Relaxed crystal structures

MgMn4Ta4Nb4O24 (P1), relaxed in HSE06:
{"group": "P1", "cell": {"a": 5.083, "b": 5.909, "c": 14.631, "alpha": 90.82, "beta": 91.35, "gamma": 90.52}, "sites": [["Mg", "1a", 0.0032, -0.014, -0.002], ["Mn", "1a", 0.0205, 0.3668, 0.6541], ["Mn", "1a", 0.5265, 0.2187, 0.146], ["Mn", "1a", 0.5232, 0.708, 0.6535], ["Mn", "1a", 0.9689, 0.8613, 0.1794], ["Ta", "1a", 0.066, 0.462, 0.9888], ["Ta", "1a", 0.5001, 0.212, 0.4944], ["Ta", "1a", 0.5514, 0.2317, 0.821], ["Ta", "1a", 0.9906, 0.3644, 0.3253], ["Nb", "1a", 0.0493, 0.8823, 0.804], ["Nb", "1a", 0.479, 0.7184, 0.3219], ["Nb", "1a", 0.5132, 0.7081, 0.9914], ["Nb", "1a", 0.995, 0.8622, 0.4967], ["O", "1a", 0.1608, 0.6697, 0.4038], ["O", "1a", 0.1702, 0.1696, 0.4136], ["O", "1a", 0.1794, 0.6688, 0.7312], ["O", "1a", 0.1802, 0.7324, 0.0667], ["O", "1a", 0.1817, 0.2366, 0.0659], ["O", "1a", 0.2177, 0.1466, 0.7516], ["O", "1a", 0.3042, 0.4454, 0.2619], ["O", "1a", 0.3224, 0.9406, 0.5561], ["O", "1a", 0.3486, 0.9186, 0.2446], ["O", "1a", 0.3405, 0.9414, 0.9011], ["O", "1a", 0.3613, 0.4406, 0.8976], ["O", "1a", 0.3656, 0.4154, 0.5746], ["O", "1a", 0.6642, 0.9092, 0.4158], ["O", "1a", 0.6724, 0.4027, 0.4064], ["O", "1a", 0.6846, 0.4249, 0.7384], ["O", "1a", 0.6892, 0.9484, 0.0739], ["O", "1a", 0.7096, 0.9509, 0.7557], ["O", "1a", 0.7036, 0.4809, 0.053], ["O", "1a", 0.8006, 0.6322, 0.2651], ["O", "1a", 0.8259, 0.1359, 0.5581], ["O", "1a", 0.8459, 0.166, 0.2421], ["O", "1a", 0.8633, 0.6628, 0.5742], ["O", "1a", 0.8625, 0.2052, 0.903], ["O", "1a", 0.8812, 0.7224, 0.9107]]}

LiMg5NbO8 (Immm), relaxed in HSE06:
{"group": "Immm", "cell": {"a": 5.981, "b": 6.023, "c": 8.534}, "sites": [["Nb", "2a", 0, 0, 0], ["Li", "2b", 0, 0.5, 0.5], ["Mg", "2d", 0.5, 0, 0.5], ["Mg", "8k", 0.25, 0.25, 0.25], ["O", "4j", 0.5, 0, 0.2581], ["O", "4i", 0, 0, 0.233], ["O", "8n", 0.2278, 0.2333, 0]]}

Ba7Hf6Nb2O24 (R-3m), relaxed in HSE06:
{"group": "R-3m", "cell": {"a": 11.673, "c": 14.349}, "sites": [["Ba", "3b", 0, 0, 0.5], ["Ba", "9d", 0.5, 0, 0.5], ["Ba", "9e", 0.5, 0, 0], ["Nb", "6c", 0, 0, 0.248], ["Hf", "18h", 0.1644, -0.1644, 0.0826], ["O", "18h", 0.0824, -0.0824, 0.1742], ["O", "18h", -0.0804, 0.0804, 0.3315], ["O", "18f", 0.2592, 0, 0], ["O", "18g", 0.2493, 0, 0.5]]}

Ba8Hf3Nb4O24 (Pm-3m), relaxed in HSE06:
{"group": "Pm-3m", "cell": {"a": 8.262}, "sites": [["Ba", "8g", 0.234, 0.234, 0.234], ["Hf", "3c", 0, 0.5, 0.5], ["Nb", "3d", 0.5, 0, 0], ["Nb", "1b", 0.5, 0.5, 0.5], ["O", "6e", 0.272, 0, 0], ["O", "12h", 0.2473, 0.5, 0], ["O", "6f", 0.2565, 0.5, 0.5]]}

Sr7Ti6Nb2O24 (R32), relaxed in HSE06:
{"group": "R32", "cell": {"a": 11.072, "c": 13.509}, "sites": [["Sr", "3b", 0, 0, 0.5], ["Sr", "9e", 0.5001, 0, 0.5], ["Sr", "9d", 0.5006, 0, 0], ["Nb", "6c", 0, 0, 0.2437], ["Ti", "18f", 0.1661, -0.1662, 0.0809], ["O", "18f", 0.0905, -0.0812, 0.1708], ["O", "18f", -0.0871, 0.0788, 0.3336], ["O", "9d", 0.2611, 0, 0], ["O", "9d", 0.7458, 0, 0], ["O", "9e", 0.2445, 0, 0.5], ["O", "9e", 0.7465, 0, 0.5]]}

Ba7Mg2Nb6O24 (R-3m), relaxed in HSE06:
{"group": "R-3m", "cell": {"a": 11.497, "c": 14.091}, "sites": [["Ba", "3b", 0, 0, 0.5], ["Ba", "9d", 0.5, 0, 0.5], ["Ba", "9e", 0.5, 0, 0], ["Mg", "6c", 0, 0, 0.2483], ["Nb", "18h", 0.1638, -0.1638, 0.0827], ["O", "18h", 0.0903, -0.0903, 0.1678], ["O", "18h", -0.0883, 0.0883, 0.3394], ["O", "18f", 0.2528, 0, 0], ["O", "18g", 0.2511, 0, 0.5]]}

Ba3Hf2Nb2O12 (Pn-3m), relaxed in HSE06:
{"group": "Pn-3m", "origin": 2, "cell": {"a": 8.17}, "sites": [["Ba", "6d", 0.25, 0.75, 0.75], ["Nb", "4b", 0, 0, 0], ["Hf", "4c", 0.5, 0.5, 0.5], ["O", "24k", -0.0057, -0.0057, 0.2437]]}

Ba3Ti2Nb2O12 (Pn-3m), relaxed in HSE06:
{"group": "Pn-3m", "origin": 2, "cell": {"a": 7.961}, "sites": [["Ba", "6d", 0.25, 0.75, 0.75], ["Nb", "4b", 0, 0, 0], ["Ti", "4c", 0.5, 0.5, 0.5], ["O", "24k", -0.0042, -0.0042, 0.2507]]}

Ba3ScNb3O12 (R-3m), relaxed in HSE06:
{"group": "R-3m", "cell": {"a": 11.49, "c": 7}, "sites": [["Ba", "9e", 0.5, 0, 0], ["Sc", "3b", 0, 0, 0.5], ["Nb", "9d", 0.5, 0, 0.5], ["O", "18h", -0.0895, 0.0895, 0.3347], ["O", "18f", 0.2539, 0, 0]]}

Ba3Hf2TaNbO12 (Cmme), relaxed in HSE06:
{"group": "Cmme", "cell": {"a": 11.558, "b": 11.562, "c": 8.173}, "sites": [["Ba", "4g", 0, 0.25, 0.7508], ["Ba", "8l", 0.25, 0, 0.2495], ["Nb", "4c", 0, 0, 0], ["Hf", "4d", 0, 0, 0.5], ["Hf", "4e", 0.25, 0.25, 0], ["Ta", "4f", 0.25, 0.25, 0.5], ["O", "8m", 0, -0.0058, 0.2436], ["O", "16o", 0.1247, 0.119, -0.0057], ["O", "8n", 0.2556, 0.25, 0.2559], ["O", "16o", 0.1309, 0.1252, 0.5057]]}

Ba3Ti2Nb2O12 (R3m), relaxed in r2SCAN:
{"group": "R3m", "cell": {"a": 11.373, "c": 13.99}, "sites": [["Ba", "9b", 0.5002, -0.5002, 0], ["Ba", "9b", 0.5001, -0.5001, 0.5005], ["Ti", "3a", 0, 0, 0.2597], ["Nb", "3a", 0, 0, 0.755], ["Nb", "9b", 0.1664, -0.1664, 0.0886], ["Ti", "9b", -0.1665, 0.1665, -0.0751], ["O", "9b", 0.0857, -0.0857, 0.1626], ["O", "9b", -0.0837, 0.0837, -0.1764], ["O", "9b", -0.0833, 0.0833, 0.3232], ["O", "9b", 0.0864, -0.0864, -0.3373], ["O", "18c", 0.2561, 0.0025, -0.0076], ["O", "18c", 0.2553, 0.0015, 0.4926]]}

Ba3AlTa2NbO12 (C2/m), relaxed in HSE06:
{"group": "C2/m", "cell": {"a": 7.989, "b": 11.262, "c": 6.908, "beta": 124.95}, "sites": [["Ba", "2b", 0, 0.5, 0], ["Ba", "4f", 0.25, 0.25, 0.5], ["Al", "2d", 0, 0.5, 0.5], ["Nb", "2c", 0, 0, 0.5], ["Ta", "4e", 0.25, 0.25, 0], ["O", "4i", 0.2504, 0, 0.5087], ["O", "8j", 0.3811, 0.1284, 0.2524], ["O", "4g", 0, 0.2534, 0], ["O", "8j", -0.1271, 0.1269, 0.2535]]}

Ba3Hf2TaNbO12 (R3m), relaxed in HSE06:
{"group": "R3m", "cell": {"a": 5.787, "c": 28.111}, "sites": [["Ba", "3a", 0, 0, 0.254], ["Ba", "3a", 0, 0, 0.5025], ["Ba", "3a", 0, 0, 0.7513], ["Hf", "3a", 0, 0, 0.125], ["Hf", "3a", 0, 0, 0.8804], ["Nb", "3a", 0, 0, 0.3758], ["Ta", "3a", 0, 0, 0.6297], ["O", "9b", 0.5, -0.5, 0.0026], ["O", "9b", 0.4907, -0.4907, 0.2532], ["O", "9b", 0.4999, -0.4999, 0.5024], ["O", "9b", 0.5096, -0.5096, 0.7517]]}

Ba3Hf2TaNbO12 (Cm), relaxed in HSE06:
{"group": "Cm", "cell": {"a": 5.843, "b": 5.824, "c": 16.231, "beta": 89.91}, "sites": [["Ba", "2a", 0, 0, 0.25], ["Ba", "2a", -0.0127, 0, 0.5082], ["Ba", "2a", -0.0039, 0, 0.7666], ["Nb", "2a", 0.527, 0, 0.1237], ["Hf", "2a", 0.4883, 0, 0.3792], ["Hf", "2a", 0.4871, 0, 0.6371], ["Ta", "2a", 0.5167, 0, 0.8926], ["O", "2a", 0.4692, 0, 0.0088], ["O", "2a", 0.4763, 0, 0.2489], ["O", "2a", 0.4849, 0, 0.5084], ["O", "2a", 0.4755, 0, 0.768], ["O", "4b", 0.2314, 0.2602, 0.1343], ["O", "4b", 0.237, 0.2503, 0.3798], ["O", "4b", 0.2359, 0.2503, 0.6371], ["O", "4b", 0.2303, 0.2581, 0.8827]]}

Ba3Hf2TaNbO12 (Cmmm), relaxed in HSE06:
{"group": "Cmmm", "cell": {"a": 11.564, "b": 11.568, "c": 8.153}, "sites": [["Ba", "4k", 0, 0, 0.2488], ["Ba", "8m", 0.25, 0.25, 0.2496], ["Hf", "4g", 0.2551, 0, 0], ["Hf", "4j", 0, 0.2566, 0.5], ["Ta", "4h", 0.256, 0, 0.5], ["Nb", "4i", 0, 0.258, 0], ["O", "8n", 0, 0.2437, 0.2431], ["O", "8o", 0.2447, 0, 0.2562], ["O", "8p", 0.123, 0.1258, 0], ["O", "8p", 0.1278, 0.3636, 0], ["O", "8q", 0.1261, 0.122, 0.5], ["O", "8q", 0.1361, 0.3713, 0.5]]}
